Relaxed structures: Im-3m Li(100) on C2/m MgV2O6(10-1)

5 cells of Li(100) on 2 of MgV2O6(10-1), with [001] along [010]; the film is strained by +3.2% and −0.1% in the plane and −2.3% along its normal. The learned potential PET-MAD placed the film on the substrate, for up to three pairs of terminations. DFT then relaxed up to 6 Å on each side of the interface, with the rest of the substrate held and the rest of the film rigid, and the same atoms of each slab alone.

The interface (35 Li, 12 Mg, 72 O and 24 V atoms), relaxed in r2SCAN+rVV10:
143
Lattice="3.4688 0 0 0 17.9205 0 0 0 43.2" pbc="T T F"
O 0.003 6.07 7.288
O 0.003 15.03 7.288
O 1.738 4.071 7.421
O 1.738 13.032 7.421
O 0.002 8.691 7.946
O 0.002 17.651 7.946
V 3.467 4.003 8.002
V 3.467 12.964 8.002
O 0.004 2.277 8.202
O 0.004 11.238 8.202
Mg 1.733 1.04 8.36
Mg 1.733 10 8.36
V 0.002 7.112 8.547
V 0.002 16.072 8.547
O 1.735 6.939 9.151
O 1.735 15.899 9.151
O 3.467 4.631 9.521
O 3.467 13.592 9.521
O 1.736 0.602 10.306
O 1.736 9.562 10.306
O 0 7.435 10.673
O 0 16.395 10.673
O 1.734 3.068 11.245
V 1.734 7.24 11.24
O 1.734 12.028 11.245
V 1.734 16.201 11.24
Mg 3.463 4.362 11.493
Mg 3.463 13.322 11.493
V 1.734 1.479 11.725
O 1.734 5.65 11.739
V 1.734 10.439 11.725
O 1.734 14.61 11.739
O 0 1.281 12.286
O 0 10.241 12.286
O 1.734 8.156 12.645
O 1.734 17.116 12.645
O 0 3.916 13.453
O 0 12.876 13.453
O 1.734 1.831 13.812
O 1.734 10.791 13.812
O 0 6.444 14.342
O 0 15.404 14.342
V 0 1.662 14.383
V 0 10.622 14.383
Mg 1.734 7.734 14.617
Mg 1.734 16.694 14.617
O 0 0.064 14.891
V 0 4.845 14.85
O 0 9.024 14.891
V 0 13.805 14.85
O 1.734 4.676 15.421
O 1.734 13.637 15.421
O 0 2.591 15.78
O 0 11.552 15.78
O 1.734 7.311 16.588
O 1.734 16.272 16.588
O 0 5.226 16.947
O 0 14.187 16.947
O 1.734 0.879 17.477
V 1.734 5.058 17.518
O 1.734 9.839 17.477
V 1.734 14.018 17.518
Mg 0 2.169 17.751
Mg 0 11.129 17.751
O 1.734 3.459 18.025
V 1.734 8.241 17.985
O 1.734 12.419 18.025
V 1.734 17.201 17.985
O 0 8.072 18.555
O 0 17.032 18.555
O 1.734 5.987 18.915
O 1.734 14.947 18.915
O 0 1.747 19.722
O 0 10.707 19.722
O 1.745 17.56 20.042
O 1.726 8.64 20.076
V 0.011 17.442 20.548
V 3.463 8.488 20.582
O 0.16 13.228 20.692
O 3.254 4.206 20.79
Mg 1.53 5.474 20.911
Mg 1.887 14.522 20.901
V 0.141 11.597 21.129
V 3.28 2.554 21.18
O 3.351 6.891 21.252
O 0.182 15.901 21.335
O 1.521 2.416 21.83
O 1.911 11.552 21.829
O 3.347 0.461 21.976
O 0.045 9.384 22.081
Li 2.849 7.71 22.94
O 1.977 14.113 22.882
O 1.365 5.122 23
Mg 0.676 17 23.221
O 3.142 2.833 23.555
V 2.072 12.501 23.72
V 1.383 2.302 23.82
O 0.339 11.879 23.765
Mg 0.534 9.879 23.947
O 1.095 7.631 24.117
O 2.418 16.379 24.108
O 1.21 0.73 24.401
V 1.21 5.934 24.427
V 2.148 14.559 24.643
O 2.262 9.961 24.855
Li 3.112 3.728 25.229
O 2.945 5.682 25.164
Li 0.345 12.824 25.507
O 1.4 3.081 25.564
O 0.472 14.776 25.553
Li 1.989 8.407 25.664
Li 0.03 16.628 25.694
O 2.09 12.768 25.758
Li 1.549 1.26 26.148
Li 2.156 10.995 26.33
Li 2.925 6.104 26.966
Li 1.548 13.923 27.146
Li 1.421 3.501 27.331
Li 0.161 8.547 28.718
Li 3.335 1.212 28.881
Li 3.424 15.871 28.926
Li 3.404 12.004 29.061
Li 3.457 4.887 29.355
Li 1.702 3.123 30.693
Li 1.702 6.707 30.693
Li 1.702 10.291 30.693
Li 1.702 13.875 30.693
Li 1.702 17.459 30.693
Li 3.437 1.334 32.341
Li 3.437 4.918 32.341
Li 3.437 8.502 32.341
Li 3.437 12.087 32.341
Li 3.437 15.671 32.341
Li 1.704 3.134 33.964
Li 1.704 6.718 33.964
Li 1.704 10.302 33.964
Li 1.704 13.886 33.964
Li 1.704 17.47 33.964
Li 3.439 1.345 35.769
Li 3.439 4.929 35.769
Li 3.439 8.513 35.769
Li 3.439 12.097 35.769
Li 3.439 15.681 35.769

The slab of C2/m MgV2O6(10-1) alone (12 Mg, 72 O and 24 V atoms), relaxed in r2SCAN+rVV10:
108
Lattice="3.4688 0 0 0 17.9205 0 0 0 32" pbc="T T F"
O 0.003 6.07 7.111
O 0.003 15.03 7.111
O 1.738 4.071 7.243
O 1.738 13.032 7.243
V 3.467 4.003 7.824
O 0.002 8.691 7.768
V 3.467 12.964 7.824
O 0.002 17.651 7.768
O 0.004 2.277 8.025
O 0.004 11.238 8.025
Mg 1.733 1.04 8.183
Mg 1.733 10 8.183
V 0.002 7.112 8.369
V 0.002 16.072 8.369
O 1.735 6.939 8.973
O 1.735 15.899 8.973
O 3.467 4.631 9.343
O 3.467 13.592 9.343
O 1.736 0.602 10.128
O 1.736 9.562 10.128
O 0 7.435 10.496
O 0 16.395 10.496
O 1.734 3.068 11.068
V 1.734 7.24 11.062
O 1.734 12.028 11.068
V 1.734 16.201 11.062
Mg 3.463 4.362 11.316
Mg 3.463 13.322 11.316
V 1.734 1.479 11.547
V 1.734 10.439 11.547
O 1.734 5.65 11.561
O 1.734 14.61 11.561
O 0 1.281 12.109
O 0 10.241 12.109
O 1.734 8.156 12.468
O 1.734 17.116 12.468
O 0 3.916 13.276
O 0 12.876 13.276
O 1.734 1.831 13.635
O 1.734 10.791 13.635
V 0 1.662 14.206
O 0 6.444 14.165
V 0 10.622 14.206
O 0 15.404 14.165
Mg 1.734 7.734 14.439
Mg 1.734 16.694 14.439
O 0 0.064 14.713
V 0 4.845 14.672
O 0 9.024 14.713
V 0 13.805 14.672
O 1.734 4.676 15.243
O 1.734 13.637 15.243
O 0 2.591 15.602
O 0 11.552 15.602
O 1.734 7.311 16.41
O 1.734 16.272 16.41
O 0 5.226 16.769
O 0 14.187 16.769
O 1.734 0.879 17.299
V 1.734 5.058 17.34
O 1.734 9.839 17.299
V 1.734 14.018 17.34
Mg 0 2.169 17.573
Mg 0 11.129 17.573
O 1.734 3.459 17.848
V 1.734 8.241 17.807
O 1.734 12.419 17.848
V 1.734 17.201 17.807
O 0 8.072 18.378
O 0 17.032 18.378
O 1.734 5.987 18.737
O 1.734 14.947 18.737
O 0 1.747 19.545
O 0 10.707 19.545
O 1.734 8.613 19.906
O 1.734 17.573 19.906
O 0.001 4.257 20.44
O 0.001 13.217 20.44
V 0.001 8.426 20.47
V 0.001 17.387 20.47
Mg 1.736 5.548 20.69
Mg 1.736 14.508 20.69
V 3.466 2.667 20.946
V 3.466 11.627 20.946
O 0.003 6.835 20.951
O 0.003 15.795 20.951
O 1.73 2.482 21.517
O 1.73 11.443 21.517
O 3.464 0.349 21.887
O 3.464 9.309 21.887
O 1.767 5.266 22.661
O 1.767 14.226 22.661
O 3.462 2.971 23.029
O 3.462 11.931 23.029
V 1.725 2.789 23.634
V 1.725 11.749 23.634
Mg 3.446 8.838 23.825
Mg 3.446 17.798 23.825
O 1.704 7.617 23.972
O 1.704 16.578 23.972
O 1.728 1.21 24.234
V 1.777 5.891 24.181
O 1.728 10.17 24.234
V 1.777 14.851 24.181
O 3.448 5.828 24.773
O 3.448 14.788 24.773
O 1.712 3.834 24.895
O 1.712 12.794 24.895

The strained slab of Im-3m Li(100) alone (35 Li atoms), relaxed in r2SCAN+rVV10:
35
Lattice="3.4688 0 0 0 17.9205 0 0 0 24" pbc="T T F"
Li 3.251 0.873 6.923
Li 3.251 4.457 6.923
Li 3.251 8.041 6.923
Li 3.251 11.625 6.923
Li 3.251 15.209 6.923
Li 1.516 2.662 8.728
Li 1.516 6.246 8.728
Li 1.516 9.83 8.728
Li 1.516 13.414 8.728
Li 1.516 16.998 8.728
Li 3.249 0.864 10.352
Li 3.249 4.448 10.352
Li 3.249 8.032 10.352
Li 3.249 11.616 10.352
Li 3.249 15.2 10.352
Li 1.514 2.652 12.002
Li 1.514 6.236 12.002
Li 1.514 9.82 12.002
Li 1.514 13.404 12.002
Li 1.514 16.988 12.002
Li 3.249 0.863 13.649
Li 3.249 4.447 13.649
Li 3.249 8.032 13.649
Li 3.249 11.616 13.649
Li 3.249 15.2 13.649
Li 1.516 2.663 15.273
Li 1.516 6.247 15.273
Li 1.516 9.831 15.273
Li 1.516 13.415 15.273
Li 1.516 17 15.273
Li 3.251 0.874 17.077
Li 3.251 4.458 17.077
Li 3.251 8.042 17.077
Li 3.251 11.626 17.077
Li 3.251 15.21 17.077
